Relaxed structures: amorphous SiO2/HfO2 with an oxide layer of 50% La and 50% V

Each slab has the added oxide between SiO2 below and HfO2 above. Learned potentials melted, quenched and relaxed it. DFT then relaxed only its middle, for up to 12 steps.

A slab (Hf24La4O112Si24V4), relaxed in r2SCAN:
168
Lattice="10.5 0 0 0 10.5 0 0 0 30" pbc="T T F"
O 3.533 9.895 5.314
O 1.272 0.677 5.403
O 3.287 2.171 5.37
O 3.229 7.18 5.663
O 9.991 2.781 5.757
Si 2.821 0.724 5.917
O 2.45 4.68 5.88
O 9.232 0.253 6.106
O 5.011 3.895 6.058
Si 0.002 1.269 6.164
O 7.404 2.807 6.213
Si 3.462 3.5 6.277
Si 3.416 8.642 6.344
Si 2.376 6.126 6.575
Si 8.826 3.444 6.685
O 0.836 6.633 6.737
O 8.62 5.064 6.784
Si 6.089 3.212 7.061
O 1.993 8.897 7.14
O 7.237 9.408 7.231
O 4.726 8.61 7.278
Si 8.752 9.887 7.405
O 3.221 0.674 7.523
O 6.768 6.92 7.477
O 9.786 8.64 7.578
O 0.48 1.343 7.723
Si 0.744 7.982 7.667
O 5.498 1.942 7.883
O 3.233 3.182 7.876
Si 7.53 5.58 7.899
Si 6.188 8.374 7.895
O 6.457 4.384 8.112
O 3.021 6.167 8.09
O 9.069 2.975 8.227
Si 3.953 1.817 8.425
O 8.807 0.345 8.725
Si 9.789 1.639 8.784
O 1.112 7.512 9.204
O 8.207 5.816 9.384
Si 2.464 6.639 9.536
O 6.116 8.251 9.507
O 3.572 1.812 9.959
O 10.313 2.053 10.246
O 3.591 7.539 10.248
O 4.534 10.007 10.199
O 2.173 5.35 10.475
Si 4.904 8.458 10.569
Si 4.052 0.741 11.049
Si 8.298 5.664 10.994
O 9.393 4.437 11.307
Si 10.187 3.036 11.529
O 6.924 5.161 11.709
O 8.635 7.131 11.669
Si 2.353 4.598 11.903
O 2.772 0.343 11.982
O 5.123 1.502 11.987
O 3.801 3.842 12.011
O 1.168 3.464 12.056
O 5.219 8.314 12.105
O 9.298 9.761 12.453
O 9.553 2.014 12.669
Si 4.617 2.762 12.896
Si 8.979 8.178 12.902
O 2.24 5.636 13.117
Si 6.712 4.921 13.323
Si 9.785 0.526 13.355
O 5.983 3.372 13.516
O 10.295 7.611 13.585
V 2.612 0.586 13.69
O 0.872 0.417 13.845
La 4.018 7.33 13.781
O 3.546 2.084 13.96
O 5.622 5.87 13.964
O 8.119 4.746 14.074
O 7.782 8.266 14.052
O 3.332 9.845 14.403
La 0.28 5.727 14.572
O 9.069 0.565 14.789
O 6.373 10.389 15.102
La 7.806 2.556 15.201
O 2.201 7.203 15.314
V 6.953 8.949 15.489
O 9.897 3.937 15.941
O 5.518 7.911 16.084
O 1.229 2.029 16.365
O 10.428 7.763 16.431
La 10.463 10.297 16.679
V 1.5 7.443 16.84
O 7.922 9.093 16.877
O 6.855 2.366 17.061
V 0.167 3.022 17.148
O 1.393 5.608 17.11
O 2.071 9.12 17.153
O 9.447 1.878 17.522
O 4.114 6.08 17.596
Si 5.132 7.309 17.561
O 6.522 7.113 18.487
O 1.177 3.499 18.648
O 4.44 8.345 18.621
Hf 7.606 2.348 18.841
Hf 2.497 5.355 18.785
O 9.522 10.164 18.754
O 1.395 0.478 18.888
O 9.069 4.039 18.894
O 6.537 4.146 18.925
O 1.774 7.37 18.895
O 6.943 0.35 19.032
O 3.944 0.486 19.049
O 3.727 3.709 18.969
O 9.134 7.269 19.061
Hf 7.919 9.051 19.125
Hf 2.626 9.309 19.169
Hf 2.627 2.046 19.433
Hf 7.842 5.636 19.398
Hf 10.441 0.32 20.444
Hf 5.413 0.372 20.429
Hf 5.174 3.975 20.414
O 1.085 5.456 20.361
O 6.296 2.23 20.491
Hf 10.39 3.764 20.452
Hf 0.108 7.31 20.451
Hf 5.155 7.424 20.483
O 6.433 8.979 20.587
O 1.134 9.097 20.616
O 9.093 2.021 20.698
O 3.818 5.749 20.657
O 1.148 2.129 20.811
O 6.396 5.776 20.805
O 3.837 9.07 20.923
O 9.081 9.124 20.933
O 3.873 2.148 20.987
O 9.129 5.555 20.98
O 4.989 7.365 22.55
O 4.987 0.366 22.553
O 10.239 0.356 22.567
O 4.988 3.863 22.554
O 10.241 3.858 22.57
O 10.24 7.36 22.57
O 2.46 0.36 22.749
O 2.46 7.363 22.747
O 7.712 0.37 22.76
O 2.463 3.863 22.752
O 7.714 3.866 22.759
O 7.716 7.368 22.759
Hf 3.58 2.113 23.035
Hf 3.579 5.615 23.034
Hf 3.578 9.113 23.032
Hf 8.831 2.116 23.054
Hf 8.831 5.616 23.055
Hf 8.83 9.119 23.053
Hf 0.998 0.359 24.147
Hf 6.239 0.368 24.142
Hf 1 3.86 24.149
Hf 6.241 3.867 24.142
Hf 0.998 7.361 24.149
Hf 6.241 7.368 24.139
O 4.949 2.12 24.51
O 10.208 2.11 24.523
O 4.948 5.62 24.508
O 10.203 5.609 24.527
O 4.948 9.118 24.506
O 10.203 9.117 24.526
O 2.15 2.11 24.566
O 7.391 2.119 24.576
O 2.146 5.614 24.567
O 7.388 5.618 24.571
O 2.147 9.108 24.567
O 7.388 9.119 24.572

A slab (Hf24La4O112Si24V4), relaxed in r2SCAN:
168
Lattice="10.5 0 0 0 10.5 0 0 0 30" pbc="T T F"
O 6.418 1.572 5.476
O 6.151 4.342 5.502
O 4.098 6.416 5.477
O 1.29 6.825 5.522
O 8.534 3.008 5.649
O 9.166 7.465 5.622
O 7.341 9.453 5.783
O 0.769 2.7 6.048
Si 6.956 3.012 6.046
O 4.811 10.078 6.042
O 10.021 4.987 6.111
Si 5.498 5.743 6.11
O 6.619 6.899 6.054
Si 6.309 0.128 6.236
Si 2.75 7.057 6.216
Si 10.364 6.546 6.252
Si 7.791 7.989 6.336
O 2.774 8.665 6.447
O 2.642 0.963 6.506
Si 9.867 3.431 6.457
Si 3.431 10.082 6.87
Si 2.055 2.389 7.005
O 3.116 3.634 7.025
O 5.06 5.32 7.616
O 2.64 6.227 7.61
O 6.863 2.955 7.679
O 6.517 0.387 7.821
O 10.346 6.828 7.863
O 8.091 8.083 7.944
O 9.66 3.035 8.032
Si 3.524 4.917 7.969
O 3.594 10.123 8.477
O 1.585 2.335 8.563
Si 6.589 1.735 8.706
Si 9.029 7.041 8.783
O 8.13 5.674 8.957
Si 0.129 2.614 9.291
O 5.16 2.046 9.426
O 3.279 4.643 9.53
O 7.623 1.433 9.918
Si 3.292 9.787 9.997
O 10.337 1.24 10.144
O 5.79 4.675 10.126
Si 7.182 5.449 10.249
O 1.716 9.968 10.212
O 10.439 3.877 10.304
O 9.47 7.603 10.263
O 3.882 8.309 10.357
O 6.696 6.964 10.6
Si 4.32 4.687 10.752
O 3.988 0.367 11
Si 4.709 1.81 10.962
Si 1.074 0.701 11.102
O 6.949 9.613 11.097
Si 7.3 0.686 11.326
O 8 4.548 11.316
O 1.926 2.003 11.436
O 4.159 3.256 11.54
Si 9.58 4.281 11.654
O 3.939 5.966 11.704
Si 6.817 8.12 11.714
Si 3.969 7.618 11.828
O 5.996 1.495 11.94
Si 9.613 7.306 11.883
O 10.111 5.782 12.029
O 8.472 0.812 12.411
O 8.149 7.708 12.55
O 5.403 8.025 12.55
O 0.914 10.439 12.534
O 2.744 8.235 12.653
O 9.969 3.323 12.847
O 0.161 8.084 12.784
La 1.795 3.506 13.14
Si 1.395 9.03 13.194
V 8.232 1.09 14.155
O 3.759 3.778 14.295
O 7.482 2.511 14.46
O 7.082 10.458 14.65
O 1.691 9.281 14.737
O 1.452 5.596 14.809
O 1.989 1.703 14.862
La 5.084 2.057 14.925
O 9.725 0.81 15.031
O 6.363 6.028 15.517
O 9.259 5.154 15.826
V 0.722 1.254 15.86
La 3.827 5.346 15.959
O 3.997 7.755 15.982
La 6.227 8.583 16.005
V 0.435 5.71 16.142
O 4.485 10.48 16.065
Hf 2.924 9.347 16.349
V 7.678 5.713 16.536
O 5.228 3.511 16.564
O 0.336 2.548 16.808
O 0.502 7.303 16.812
O 8.023 7.254 16.982
O 1.11 0.02 17.054
O 1.259 4.778 17.294
O 7.102 4.919 17.989
O 6.342 9.248 18.217
O 3.492 9.362 18.336
O 4.107 5.198 18.351
O 6.437 1.778 18.479
O 9.092 1.943 18.528
O 3.924 1.982 18.526
O 9.079 9.041 18.489
Hf 5.391 3.58 18.561
O 9.63 5.474 18.707
Hf 10.232 0.228 18.795
Hf 0.032 3.55 18.766
Hf 10.398 7.448 18.825
Hf 5.159 0.232 18.855
O 1.016 1.652 19.384
O 1.749 6.933 19.431
O 0.884 9.239 19.584
O 1.658 3.982 19.868
Hf 7.968 5.441 20.006
Hf 3.058 5.5 19.996
O 6.846 7.064 19.968
Hf 7.63 8.869 19.971
Hf 7.778 1.925 20.073
Hf 2.76 2.161 20.109
Hf 2.748 8.759 20.071
O 6.767 3.749 20.158
O 6.537 0.125 20.378
O 3.756 0.196 20.501
O 9.158 0.241 20.526
O 9.315 3.615 20.494
O 4.119 3.702 20.528
O 9.299 7.268 20.533
O 3.994 7.236 20.584
O 2.812 1.955 22.182
O 8.062 1.954 22.185
O 2.812 5.457 22.183
O 8.062 5.455 22.185
O 2.813 8.954 22.182
O 8.062 8.953 22.184
O 0.09 1.952 22.385
O 5.341 1.954 22.38
O 0.09 5.451 22.383
O 5.341 5.453 22.379
O 0.091 8.952 22.382
O 5.34 8.954 22.379
Hf 4.23 0.205 22.667
Hf 9.479 0.2 22.669
Hf 4.229 3.704 22.666
Hf 9.478 3.701 22.671
Hf 4.228 7.204 22.665
Hf 9.478 7.201 22.67
Hf 1.565 1.951 23.77
Hf 6.815 1.952 23.77
Hf 1.566 5.451 23.77
Hf 6.815 5.453 23.77
Hf 1.567 8.95 23.769
Hf 6.814 8.953 23.769
O 2.863 0.203 24.139
O 8.111 0.202 24.142
O 2.861 3.703 24.138
O 8.111 3.704 24.143
O 2.862 7.204 24.141
O 8.111 7.204 24.144
O 0.421 0.2 24.195
O 5.67 0.204 24.192
O 0.42 3.701 24.198
O 5.67 3.705 24.193
O 0.422 7.201 24.195
O 5.67 7.204 24.191

A slab (Hf24La4O112Si24V4), relaxed in r2SCAN:
168
Lattice="10.5 0 0 0 10.5 0 0 0 30" pbc="T T F"
O 5.259 4.156 5.441
O 2.559 4.74 5.371
O 4.433 6.752 5.385
O 10.474 4.151 5.708
Si 4.066 5.213 5.819
O 2.59 8.597 5.818
O 5.955 1.586 5.926
O 5.133 9.379 5.881
O 7.864 3.404 6.119
O 10.284 9.016 6.096
Si 4.122 8.143 6.224
Si 6.244 3.152 6.305
Si 1.242 4.993 6.323
O 0.971 6.608 6.354
O 7.634 10.082 6.382
Si 6.064 0.06 6.539
Si 1.165 8.214 6.525
Si 9.262 3.897 6.783
Si 8.955 9.348 7.021
O 3.843 5.244 7.418
O 9.126 5.378 7.425
O 8.441 7.936 7.595
O 4.256 7.725 7.822
O 5.896 3.523 7.851
O 1.379 4.453 7.875
O 5.434 0.229 8.039
O 9.848 2.943 7.998
O 1.408 8.662 8.059
O 6.817 6.023 8.199
O 9.446 10.3 8.236
Si 8.358 6.497 8.275
Si 3.867 6.323 8.612
Si 6.134 4.733 8.912
Si 0.545 3.571 8.972
O 2.646 6.74 9.526
Si 1.67 8.03 9.51
Si 5.724 0.353 9.613
O 4.861 5.451 9.622
Si 8.807 0.107 9.725
O 7.233 10.345 9.736
O 1.51 2.591 9.8
O 7.33 4.016 9.827
O 8.481 6.814 9.88
O 9.996 4.19 10.082
O 0.362 7.327 10.056
O 8.957 1.676 10.222
O 5.531 1.854 10.237
Si 8.655 3.309 10.469
O 2.11 9.228 10.467
O 4.803 9.908 10.551
O 9.342 9.378 10.692
Si 9.484 7.731 10.753
Si 1.875 2.484 11.407
O 3.437 2.95 11.502
Si 4.933 2.394 11.659
O 1.815 0.901 11.847
Si 1.97 9.79 11.966
O 8.505 3.519 12.081
Si 4.848 9.935 12.186
O 9.584 7.166 12.283
O 0.982 3.371 12.37
O 5.865 3.5 12.368
O 4.798 1.066 12.632
O 0.865 8.998 12.798
O 6.073 9.225 12.837
O 3.37 9.52 12.766
Si 7.28 3.313 13.205
Si 10.245 8.07 13.532
La 10.201 4.629 13.738
O 7.293 1.83 13.758
O 9.093 8.894 14.183
O 7.694 4.437 14.296
O 0.939 0.87 14.416
O 0.391 6.958 14.546
La 7.331 10.204 14.5
La 3.211 1.256 14.683
O 2.89 3.609 14.741
O 9.593 2.753 15.073
V 10.456 1.442 15.622
O 5.169 10.429 15.559
V 3.487 4.66 15.936
O 5.153 4.699 15.9
O 2.74 6.228 15.875
O 2.684 9.662 16.008
O 9.347 0.157 16.139
O 0.047 4.994 16.396
Hf 0.942 6.775 16.596
O 6.92 1.483 16.749
La 7.31 4.022 16.712
O 4.219 1.909 16.786
O 1.046 2.077 16.781
V 5.468 0.745 17.035
O 10.246 8.328 17.116
O 7.622 8.873 17.137
Si 9.14 9.491 17.279
O 2.88 3.985 17.445
V 3.017 9.464 17.584
Hf 0.531 3.713 17.902
O 2.199 7.987 18.035
O 4.74 9.513 17.971
O 9.144 2.94 18.087
O 8.019 5.873 18.299
O 2.305 0.352 18.352
O 5.587 3.799 18.546
O 1.28 5.685 18.633
O 9.169 10.433 18.63
Hf 6.982 7.671 18.701
Hf 3.897 2.727 18.813
O 5.344 6.603 18.831
O 5.284 1.164 18.922
O 1.796 2.824 19.424
O 8.848 7.887 19.669
Hf 8.746 2.587 20.03
Hf 1.777 7.834 20.036
O 10.235 4.149 20.093
Hf 5.613 5.108 20.085
O 6.737 9.241 20.068
Hf 8.887 5.818 20.163
Hf 1.695 0.597 20.264
O 3.789 4.135 20.331
O 7.537 4.121 20.343
O 3.191 9.322 20.309
Hf 5.006 10.247 20.26
Hf 1.844 4.789 20.404
O 0.496 9.39 20.394
Hf 8.833 9.76 20.422
O 7.455 1.212 20.742
O 3.573 1.353 20.766
O 10.361 1.395 20.782
O 0.297 6.571 20.838
O 3.122 6.553 20.755
O 7.036 6.56 20.801
O 1.819 0.082 22.412
O 5.317 0.082 22.412
O 8.82 0.082 22.413
O 1.817 5.333 22.41
O 5.319 5.333 22.411
O 8.82 5.333 22.409
O 1.819 2.607 22.604
O 5.319 2.608 22.606
O 8.816 2.608 22.604
O 1.818 7.859 22.602
O 5.318 7.859 22.605
O 8.818 7.859 22.604
Hf 0.067 1.493 22.894
Hf 3.568 1.493 22.895
Hf 7.067 1.493 22.895
Hf 0.067 6.743 22.893
Hf 3.568 6.744 22.893
Hf 7.068 6.744 22.893
Hf 1.819 4.079 23.993
Hf 5.319 4.08 23.994
Hf 8.818 4.08 23.994
Hf 1.818 9.329 23.994
Hf 5.319 9.329 23.995
Hf 8.819 9.329 23.995
O 0.069 0.123 24.369
O 3.568 0.123 24.37
O 7.068 0.122 24.369
O 0.067 2.932 24.417
O 3.568 2.932 24.42
O 7.068 2.931 24.422
O 0.067 5.373 24.367
O 3.567 5.373 24.367
O 7.07 5.373 24.367
O 0.069 8.181 24.418
O 3.567 8.181 24.419
O 7.069 8.181 24.421

A slab (Hf24La4O112Si24V4), relaxed in r2SCAN:
168
Lattice="10.5 0 0 0 10.5 0 0 0 30" pbc="T T F"
O 8.712 0.802 5.373
O 3.571 0.845 5.54
O 0.924 1.578 5.488
O 3.072 6.178 5.529
O 9.361 3.34 5.615
O 2.744 3.464 5.629
O 8.337 8.736 5.815
O 6.132 10.405 5.771
O 0.664 5.128 5.936
Si 9.87 1.815 5.953
O 8.807 6.131 6.025
O 4.128 8.732 5.999
Si 2.43 1.911 6.057
Si 7.721 10.218 6.117
Si 2.249 4.91 6.177
Si 4.583 10.281 6.298
Si 9.651 4.77 6.359
Si 3.612 7.319 6.585
Si 8.448 7.494 6.855
O 4.711 6.505 7.464
O 7.008 7.413 7.549
O 9.931 1.533 7.557
O 2.352 7.602 7.595
O 2.51 1.845 7.684
O 7.852 10.403 7.729
O 2.392 4.998 7.802
O 4.439 0.126 7.901
O 9.295 4.494 7.931
O 9.434 7.773 8.133
O 7.606 2.42 8.225
O 6.715 4.896 8.313
Si 6.062 6.389 8.324
Si 8.604 1.15 8.41
Si 2.115 6.365 8.634
Si 3.667 1.329 8.703
Si 7.96 3.932 8.684
O 4.771 2.489 9.079
O 0.679 6.472 9.364
Si 9.926 7.449 9.615
O 9.127 0.843 9.861
O 5.87 6.716 9.863
O 2.904 0.784 10.039
O 3.061 6.553 9.992
O 8.565 3.879 10.178
O 10.183 8.895 10.271
O 6.506 9.19 10.478
Si 5.383 2.449 10.64
O 6.467 1.212 10.679
O 8.921 6.718 10.652
O 2.369 8.942 10.902
Si 9.699 10.288 10.914
O 6.215 3.794 11.029
Si 5.994 7.781 11.017
Si 2.159 0.009 11.233
Si 3.047 7.531 11.282
O 0.6 0.398 11.451
Si 6.871 10.401 11.544
Si 7.764 3.723 11.569
O 4.328 2.233 11.818
O 4.571 7.837 11.787
O 8.451 10.132 11.933
Si 8.468 6.585 12.211
O 6.963 7.295 12.234
O 8.146 2.512 12.522
O 8.166 5.019 12.504
O 2.362 6.982 12.651
O 2.657 0.24 12.809
O 5.953 10.178 12.856
O 9.292 7.23 13.39
La 4.708 1.442 13.853
Si 2.232 7.462 14.198
O 1.11 8.689 14.311
V 1.595 10.416 14.285
O 0.295 0.821 14.43
La 5.896 8.088 14.362
La 8.981 3.201 14.553
O 5.42 5.874 14.562
O 0.78 3.687 14.684
O 7.688 1.006 14.778
O 5.938 3.225 14.816
O 3.552 8.127 14.867
O 1.603 6.214 15.013
O 3.344 4.163 15.377
O 2.705 0.267 15.541
V 5.103 4.522 15.498
Si 1.761 4.609 15.49
O 8.71 5.206 15.595
O 5.374 10.275 15.574
La 9.579 7.055 15.664
O 7.754 8.898 15.743
V 7.104 0.016 15.926
Hf 3.67 9.263 16.799
O 1.371 4.727 17.059
O 5.696 4.734 17.055
O 5.269 8.168 17.163
O 7.194 0.91 17.353
O 1.993 8.354 17.393
O 4.161 10.292 18.542
O 7.443 6.366 18.684
O 9.518 9.356 18.668
O 7.402 3.008 18.846
O 10.395 6.415 18.789
O 10.223 2.735 18.937
O 4.897 2.892 18.894
Hf 0.845 4.48 18.912
Hf 0.684 8.326 18.942
O 2.104 2.711 18.978
O 4.806 6.317 19.027
Hf 6.132 7.904 18.973
O 1.439 10.424 19
Hf 6.251 1.266 19.116
Hf 6.18 4.649 19.067
O 6.774 9.787 19.255
V 1.051 1.409 19.664
O 2.407 4.904 20.11
O 2.35 8.158 20.202
Hf 8.836 6.381 20.315
Hf 3.616 2.974 20.364
Hf 8.746 2.96 20.365
Hf 8.53 9.705 20.367
Hf 3.451 9.967 20.362
Hf 3.545 6.511 20.471
O 7.718 1.178 20.554
O 7.645 4.723 20.618
O 7.589 7.944 20.661
O 4.83 8.302 20.739
O 4.864 1.122 20.799
O 10.234 1.135 20.826
O 10.184 4.639 20.761
O 2.338 1.246 20.897
O 4.886 4.607 20.858
O 10.165 8.165 20.852
O 3.767 2.904 22.486
O 9.022 2.922 22.485
O 3.773 6.394 22.492
O 9.025 6.422 22.484
O 3.766 9.917 22.495
O 9.019 9.911 22.494
O 1.044 2.916 22.687
O 6.296 2.913 22.673
O 1.052 6.416 22.684
O 6.298 6.41 22.675
O 1.045 9.913 22.7
O 6.291 9.914 22.689
Hf 5.175 1.165 22.976
Hf 10.432 1.165 22.978
Hf 5.176 4.66 22.97
Hf 10.432 4.668 22.971
Hf 5.183 8.159 22.973
Hf 10.432 8.163 22.983
Hf 2.516 2.912 24.075
Hf 7.76 2.918 24.066
Hf 2.515 6.407 24.077
Hf 7.766 6.413 24.066
Hf 2.517 9.911 24.083
Hf 7.763 9.915 24.074
O 9.052 1.172 24.44
O 3.805 4.651 24.446
O 9.052 4.672 24.437
O 3.807 8.155 24.44
O 9.055 8.164 24.449
O 1.365 1.166 24.508
O 3.806 1.164 24.452
O 6.613 1.171 24.499
O 1.362 4.666 24.504
O 6.611 4.664 24.495
O 1.367 8.158 24.513
O 6.616 8.161 24.497

A slab (Hf24La4O112Si24V4), relaxed in r2SCAN:
168
Lattice="10.5 0 0 0 10.5 0 0 0 30" pbc="T T F"
O 4.519 5.859 5.287
O 6.736 7.377 5.426
O 4.384 8.617 5.389
O 4.951 3.143 5.622
O 5.227 0.574 5.824
O 8.844 5.83 5.765
Si 5.155 7.275 5.81
O 8.979 3.137 5.963
O 2.621 10.382 6.076
O 0.638 4.596 6.221
Si 4.517 4.554 6.278
Si 4.161 9.939 6.296
Si 8.043 7.101 6.361
O 9.036 8.365 6.423
O 8.569 0.456 6.47
O 1.422 2.11 6.531
Si 9.541 4.578 6.48
Si 5.426 1.963 6.639
Si 8.461 1.982 6.985
O 3.075 4.313 6.972
Si 1.598 0.597 7.112
Si 1.624 3.633 7.085
O 6.899 2.22 7.205
Si 9.264 9.726 7.26
O 0.322 10.137 7.304
O 5.689 4.797 7.385
O 5.017 7.252 7.437
O 7.51 6.721 7.859
O 4.37 9.854 7.935
O 4.508 1.939 7.993
O 9.303 4.631 8.114
Si 6.006 6.187 8.158
O 9.339 2.092 8.367
O 2.257 0.732 8.59
O 1.1 3.578 8.639
O 8.564 9.489 8.727
Si 3.866 0.668 8.776
Si 10.008 3.449 8.999
O 5.568 6.207 9.712
Si 8.623 8.868 10.225
O 4.379 0.565 10.276
O 7.255 8.044 10.39
O 9.683 3.617 10.553
O 9.898 7.929 10.635
Si 6.242 6.957 10.969
O 8.565 10.095 11.269
O 7.022 5.742 11.705
Si 4.817 0.943 11.787
O 0.346 5.664 11.761
O 6.448 1.114 11.886
Si 10.142 4.224 11.97
Si 10.377 7.241 12.058
O 5.338 7.714 12.088
O 4.017 2.19 12.319
Si 7.692 0.233 12.461
O 0.421 3.012 12.723
O 4.407 10.123 12.709
O 8.983 7.056 12.95
O 0.978 8.062 12.857
O 8.891 4.46 13.008
Si 7.961 5.809 12.985
O 8.816 1.157 13.206
Si 5.392 8.919 13.19
O 6.91 9.541 13.326
Si 10.247 1.797 13.696
O 1.071 0.892 13.818
O 4.571 4.777 13.859
La 2.941 3.072 13.997
O 7.154 5.717 14.38
O 4.655 8.378 14.54
La 1.819 9.362 14.487
O 1.236 4.999 14.7
Si 5.676 5.111 14.931
O 9.88 2.502 15.111
O 9.93 9.536 15.052
O 6.148 3.744 15.692
O 3.383 1.095 15.769
La 9.355 4.726 15.78
O 2.814 7.065 15.892
O 5.322 6.258 16.035
O 9.663 6.955 16.02
Si 4.394 7.579 15.98
V 2.055 5.372 16.115
O 3.187 4.188 16.179
O 6.875 1.246 16.436
V 9.759 8.589 16.424
La 9.414 1.208 17.071
V 6.399 2.64 17.075
O 0.814 9.046 17.137
O 1.325 1.767 17.153
O 4.598 8.608 17.158
O 8.416 9.29 17.245
V 2.972 1.514 17.346
O 8.115 3.431 17.327
O 0.859 4.853 17.261
O 4.665 2.611 17.628
O 3.089 0.174 18.475
O 6.681 2.363 18.999
O 2.868 5.181 19.019
O 6.37 10.274 19.04
O 9.876 2.56 19.082
O 2.709 2.672 19.114
O 6.265 4.902 19.087
O 9.72 5.077 19.123
O 6.402 7.767 19.1
O 9.825 7.852 19.096
Hf 4.711 9.041 19.141
O 9.803 10.421 19.068
O 2.78 8.066 19.167
Hf 1.033 4.041 19.325
Hf 0.993 9.061 19.259
Hf 4.462 3.969 19.398
Hf 8.048 9.119 19.375
Hf 8.087 3.894 19.475
O 1.234 0.111 20.606
Hf 6.345 1.138 20.584
Hf 2.864 1.286 20.612
Hf 9.882 1.26 20.641
Hf 6.292 6.443 20.604
Hf 9.779 6.504 20.615
Hf 2.832 6.594 20.582
O 4.497 0.103 20.656
O 1.084 5.406 20.789
O 8.097 0.1 20.853
O 4.525 5.386 20.89
O 8.023 5.373 20.911
O 4.629 2.657 20.971
O 1.025 7.91 21.029
O 4.612 7.902 20.973
O 8.1 7.892 21.05
O 8.129 2.632 21.085
O 1.058 2.673 21.062
O 2.841 1.511 22.727
O 6.334 1.508 22.728
O 9.828 1.508 22.729
O 2.838 6.767 22.702
O 6.331 6.762 22.706
O 9.83 6.763 22.703
O 2.838 4.037 22.912
O 6.333 4.035 22.922
O 9.834 4.034 22.917
O 2.84 9.294 22.9
O 6.343 9.292 22.903
O 9.838 9.292 22.901
Hf 1.086 2.922 23.209
Hf 4.585 2.919 23.214
Hf 8.083 2.921 23.215
Hf 1.089 8.177 23.18
Hf 4.59 8.175 23.182
Hf 8.088 8.174 23.184
Hf 2.841 0.253 24.304
Hf 6.341 0.253 24.307
Hf 9.838 0.253 24.306
Hf 2.837 5.515 24.291
Hf 6.334 5.515 24.298
Hf 9.835 5.515 24.293
O 1.087 1.548 24.679
O 4.587 1.547 24.688
O 8.083 1.549 24.689
O 1.088 4.367 24.727
O 4.582 4.365 24.734
O 8.086 4.367 24.733
O 1.085 6.807 24.652
O 4.583 6.807 24.659
O 8.083 6.807 24.661
O 1.09 9.605 24.718
O 4.591 9.603 24.718
O 8.092 9.604 24.723
